Relaxed structures: R-3m CuAlO2(01-12) on Fm-3m CaF2(110)

4 cells of CuAlO2(01-12) on 3 of CaF2(110), with [2-1-10] along [001]; the film is strained by −2.1% and −4.3% in the plane and +2.2% along its normal. The learned potential PET-MAD placed the film on the substrate, for up to three pairs of terminations. DFT then relaxed up to 6 Å on each side of the interface, with the rest of the substrate held and the rest of the film rigid, and the same atoms of each slab alone.

The interface (32 Al, 30 Ca, 32 Cu, 60 F and 64 O atoms), relaxed in r2SCAN+rVV10:
218
Lattice="0 5.4269 0 -11.5121 0 0 0 0 50.4" pbc="T T F"
F -11.509 1.426 6.514
F -7.672 1.426 6.514
F -3.835 1.426 6.514
F -11.509 4 6.522
F -7.671 4 6.522
F -3.834 4 6.522
Ca -9.591 2.713 6.702
Ca -5.753 2.713 6.702
Ca -1.916 2.713 6.702
Ca -11.511 0 8.373
Ca -7.673 0 8.373
Ca -3.836 0 8.373
F -9.591 1.349 8.476
F -5.754 1.349 8.476
F -1.917 1.349 8.476
F -9.591 4.078 8.478
F -5.754 4.078 8.478
F -1.916 4.078 8.478
F -11.511 1.355 10.36
F -7.673 1.355 10.36
F -3.836 1.355 10.36
Ca -9.593 2.713 10.396
Ca -5.755 2.713 10.396
Ca -1.918 2.713 10.396
F -7.674 4.071 10.361
F -3.836 4.071 10.361
F 0.001 4.071 10.361
Ca -7.675 0 12.29
Ca -3.837 0 12.29
Ca 0 0 12.29
F -9.593 1.357 12.29
F -5.756 1.357 12.29
F -1.919 1.357 12.29
F -9.593 4.07 12.29
F -5.756 4.07 12.29
F -1.919 4.07 12.29
F -7.675 1.357 14.209
F -3.837 1.357 14.209
F 0 1.357 14.209
Ca -9.593 2.713 14.209
Ca -5.756 2.713 14.209
Ca -1.919 2.713 14.209
F -7.675 4.07 14.209
F -3.837 4.07 14.209
F 0 4.07 14.209
Ca -7.675 0 16.127
Ca -3.837 0 16.127
Ca 0 0 16.127
F -9.593 1.357 16.127
F -5.756 1.357 16.127
F -1.919 1.357 16.127
F -9.593 4.07 16.127
F -5.756 4.07 16.127
F -1.919 4.07 16.127
F -7.675 1.357 18.046
F -3.837 1.357 18.046
F 0 1.357 18.046
Ca -9.593 2.713 18.046
Ca -5.756 2.713 18.046
Ca -1.919 2.713 18.046
F -7.675 4.07 18.046
F -3.837 4.07 18.046
F 0 4.07 18.046
Ca -11.477 0.003 19.93
Ca -3.869 0.001 19.914
F -1.896 1.34 19.922
F -1.895 4.096 19.92
F -9.549 1.381 19.998
F -5.839 1.366 20.001
F -9.55 4.048 19.998
F -5.835 4.061 19.997
Ca -7.695 5.426 19.99
F -3.875 1.383 21.73
F -3.877 4.049 21.732
F -11.424 1.365 21.818
Ca -1.918 2.724 21.799
F -11.417 4.083 21.827
Ca -9.627 2.716 22.014
Ca -5.749 2.708 22
F -7.772 1.341 22.086
F -7.756 4.061 22.073
Ca -3.708 0.006 23.542
F -1.937 1.359 23.521
F -1.927 4.104 23.516
Ca -0.216 0.024 23.638
F -5.587 1.314 23.85
F -5.57 4.098 23.858
Ca -7.407 5.402 23.88
F -10.154 1.431 24.376
F -10.108 4.115 24.368
O -2.938 0.049 25.809
O -8.48 2.774 25.811
O -8.48 0.062 25.854
O -2.892 2.765 25.872
Al -9.625 1.436 26.197
Al -9.62 4.111 26.21
Cu -1.108 2.769 26.33
Cu -1.158 0.054 26.453
Al -3.837 1.426 26.549
Cu -6.823 2.769 26.494
Al -3.837 4.103 26.554
Cu -6.856 0.063 26.696
O -10.835 0.059 26.754
O -10.83 2.772 26.785
O -5.046 0.052 26.984
O -5.06 2.766 26.984
O -9.211 1.413 28.175
O -9.209 4.13 28.175
O -3.432 1.409 28.34
O -3.433 4.125 28.342
Al -10.315 0.058 28.716
Al -10.323 2.772 28.706
Cu -7.485 1.427 28.82
Cu -1.673 1.414 28.836
Cu -7.482 4.114 28.819
Cu -1.673 4.123 28.836
Al -4.589 0.055 28.855
Al -4.597 2.767 28.852
O -11.438 1.413 29.325
O -11.438 4.129 29.326
O -5.721 1.411 29.389
O -5.72 4.125 29.389
O -9.799 0.056 30.638
O -9.8 2.769 30.638
O -4.045 0.055 30.671
O -4.045 2.768 30.669
Cu -8.05 0.054 31.212
Cu -2.294 0.054 31.212
Al -10.929 1.413 31.216
Al -5.173 1.413 31.216
Cu -8.05 2.767 31.212
Cu -2.294 2.767 31.212
Al -10.929 4.126 31.216
Al -5.173 4.126 31.216
O -6.312 0.063 31.766
O -0.556 0.063 31.766
O -6.312 2.777 31.766
O -0.556 2.777 31.766
O -10.458 1.407 33.076
O -4.702 1.407 33.076
O -10.458 4.12 33.076
O -4.702 4.12 33.076
Al -5.841 0.056 33.625
Al -0.086 0.056 33.625
Cu -8.718 1.41 33.622
Cu -2.962 1.41 33.622
Al -5.841 2.77 33.625
Al -0.086 2.77 33.625
Cu -8.718 4.124 33.622
Cu -2.962 4.124 33.622
O -6.981 1.42 34.175
O -1.225 1.42 34.175
O -6.981 4.133 34.175
O -1.225 4.133 34.175
O -11.127 0.05 35.485
O -5.371 0.05 35.485
O -11.127 2.764 35.485
O -5.371 2.764 35.485
Cu -9.387 0.054 36.031
Cu -3.631 0.054 36.031
Al -6.51 1.413 36.034
Al -0.754 1.413 36.034
Cu -9.387 2.767 36.031
Cu -3.631 2.767 36.031
Al -6.51 4.126 36.034
Al -0.754 4.126 36.034
O -7.649 0.063 36.584
O -1.893 0.063 36.584
O -7.649 2.777 36.584
O -1.893 2.777 36.584
O -6.039 1.407 37.894
O -0.283 1.407 37.894
O -6.039 4.12 37.894
O -0.283 4.12 37.894
Al -7.179 0.056 38.444
Al -1.423 0.056 38.444
Cu -10.055 1.41 38.441
Cu -4.299 1.41 38.441
Al -7.179 2.77 38.444
Al -1.423 2.77 38.444
Cu -10.055 4.124 38.441
Cu -4.299 4.124 38.441
O -8.307 1.413 38.999
O -2.551 1.413 38.999
O -8.307 4.126 38.999
O -2.551 4.126 38.999
O -6.667 0.056 40.302
O -0.911 0.056 40.302
O -6.667 2.769 40.302
O -0.911 2.769 40.302
Cu -10.683 0.053 40.84
Cu -4.927 0.053 40.84
Cu -10.683 2.766 40.84
Cu -4.927 2.766 40.84
Al -7.785 1.413 40.861
Al -2.029 1.413 40.861
Al -7.785 4.126 40.861
Al -2.029 4.126 40.861
O -8.932 0.056 41.366
O -3.176 0.056 41.366
O -8.932 2.769 41.366
O -3.176 2.769 41.366
O -7.34 1.412 42.799
O -1.584 1.412 42.799
O -7.34 4.125 42.799
O -1.584 4.125 42.799
Al -8.601 0.056 43.203
Al -2.845 0.056 43.203
Al -8.601 2.77 43.203
Al -2.845 2.77 43.203
Cu -11.313 1.409 43.296
Cu -5.557 1.409 43.296
Cu -11.313 4.123 43.296
Cu -5.557 4.123 43.296
O -9.558 1.412 43.841
O -3.802 1.412 43.841
O -9.558 4.126 43.841
O -3.802 4.126 43.841

The strained slab of R-3m CuAlO2(01-12) alone (32 Al, 32 Cu and 64 O atoms), relaxed in r2SCAN+rVV10:
128
Lattice="0 5.4269 0 -11.5121 0 0 0 0 32" pbc="T T F"
O -8.61 0.06 6.985
O -2.854 0.06 6.985
O -8.61 2.773 6.985
O -2.854 2.773 6.985
Cu -6.862 0.059 7.549
Cu -1.105 0.06 7.549
Cu -6.862 2.773 7.549
Cu -1.106 2.773 7.549
Al -9.564 1.417 7.627
Al -3.808 1.417 7.627
Al -9.564 4.13 7.627
Al -3.808 4.13 7.627
O -10.83 0.06 8.032
O -5.074 0.06 8.032
O -10.831 2.773 8.032
O -5.074 2.774 8.032
O -9.228 1.417 9.452
O -3.472 1.417 9.452
O -9.228 4.13 9.452
O -3.472 4.13 9.452
Al -10.375 0.06 9.962
Al -4.619 0.06 9.963
Cu -7.478 1.417 9.988
Cu -1.722 1.417 9.988
Al -10.375 2.774 9.962
Al -4.619 2.774 9.963
Cu -7.478 4.13 9.988
Cu -1.722 4.13 9.988
O -11.491 1.417 10.526
O -5.735 1.417 10.526
O -11.491 4.131 10.525
O -5.735 4.131 10.526
O -9.843 0.06 11.822
O -4.087 0.06 11.823
O -9.843 2.773 11.822
O -4.087 2.773 11.823
Cu -8.092 0.058 12.382
Cu -2.336 0.058 12.382
Al -10.971 1.418 12.385
Al -5.215 1.418 12.385
Cu -8.092 2.772 12.382
Cu -2.336 2.772 12.382
Al -10.971 4.131 12.385
Al -5.215 4.131 12.385
O -6.354 0.068 12.935
O -0.598 0.068 12.935
O -6.354 2.781 12.935
O -0.598 2.781 12.935
O -10.501 1.412 14.246
O -4.745 1.412 14.246
O -10.501 4.125 14.246
O -4.745 4.125 14.246
Al -5.884 0.061 14.795
Al -0.128 0.061 14.795
Cu -8.76 1.415 14.792
Cu -3.004 1.415 14.792
Al -5.884 2.774 14.795
Al -0.128 2.774 14.795
Cu -8.76 4.129 14.792
Cu -3.004 4.129 14.792
O -7.023 1.425 15.345
O -1.267 1.425 15.345
O -7.023 4.138 15.345
O -1.267 4.138 15.345
O -11.169 0.055 16.655
O -5.413 0.055 16.655
O -11.169 2.768 16.655
O -5.413 2.768 16.655
Cu -9.429 0.058 17.201
Cu -3.673 0.058 17.201
Al -6.552 1.418 17.204
Al -0.796 1.418 17.204
Cu -9.429 2.772 17.201
Cu -3.673 2.772 17.201
Al -6.552 4.131 17.204
Al -0.796 4.131 17.204
O -7.691 0.068 17.754
O -1.935 0.068 17.754
O -7.691 2.781 17.754
O -1.935 2.781 17.754
O -6.082 1.412 19.064
O -0.326 1.412 19.064
O -6.082 4.125 19.064
O -0.326 4.125 19.064
Al -7.221 0.061 19.614
Al -1.465 0.061 19.614
Cu -10.098 1.415 19.61
Cu -4.342 1.415 19.61
Al -7.221 2.774 19.614
Al -1.465 2.774 19.614
Cu -10.098 4.129 19.61
Cu -4.342 4.129 19.61
O -8.35 1.418 20.169
O -2.594 1.418 20.169
O -8.35 4.131 20.169
O -2.594 4.131 20.169
O -6.709 0.06 21.472
O -0.953 0.06 21.472
O -6.709 2.774 21.472
O -0.953 2.774 21.472
Cu -10.725 0.058 22.01
Cu -4.969 0.058 22.01
Al -7.828 1.418 22.031
Al -2.071 1.418 22.031
Cu -10.725 2.771 22.01
Cu -4.969 2.771 22.01
Al -7.828 4.131 22.031
Al -2.071 4.131 22.031
O -8.974 0.06 22.536
O -3.218 0.06 22.536
O -8.974 2.774 22.536
O -3.218 2.774 22.536
O -7.382 1.417 23.969
O -1.626 1.417 23.969
O -7.382 4.13 23.969
O -1.626 4.13 23.969
Al -8.643 0.061 24.373
Al -2.887 0.061 24.373
Al -8.643 2.775 24.373
Al -2.887 2.775 24.373
Cu -11.355 1.414 24.466
Cu -5.599 1.414 24.466
Cu -11.355 4.127 24.466
Cu -5.599 4.127 24.466
O -9.601 1.417 25.011
O -3.845 1.417 25.011
O -9.601 4.131 25.011
O -3.845 4.131 25.011
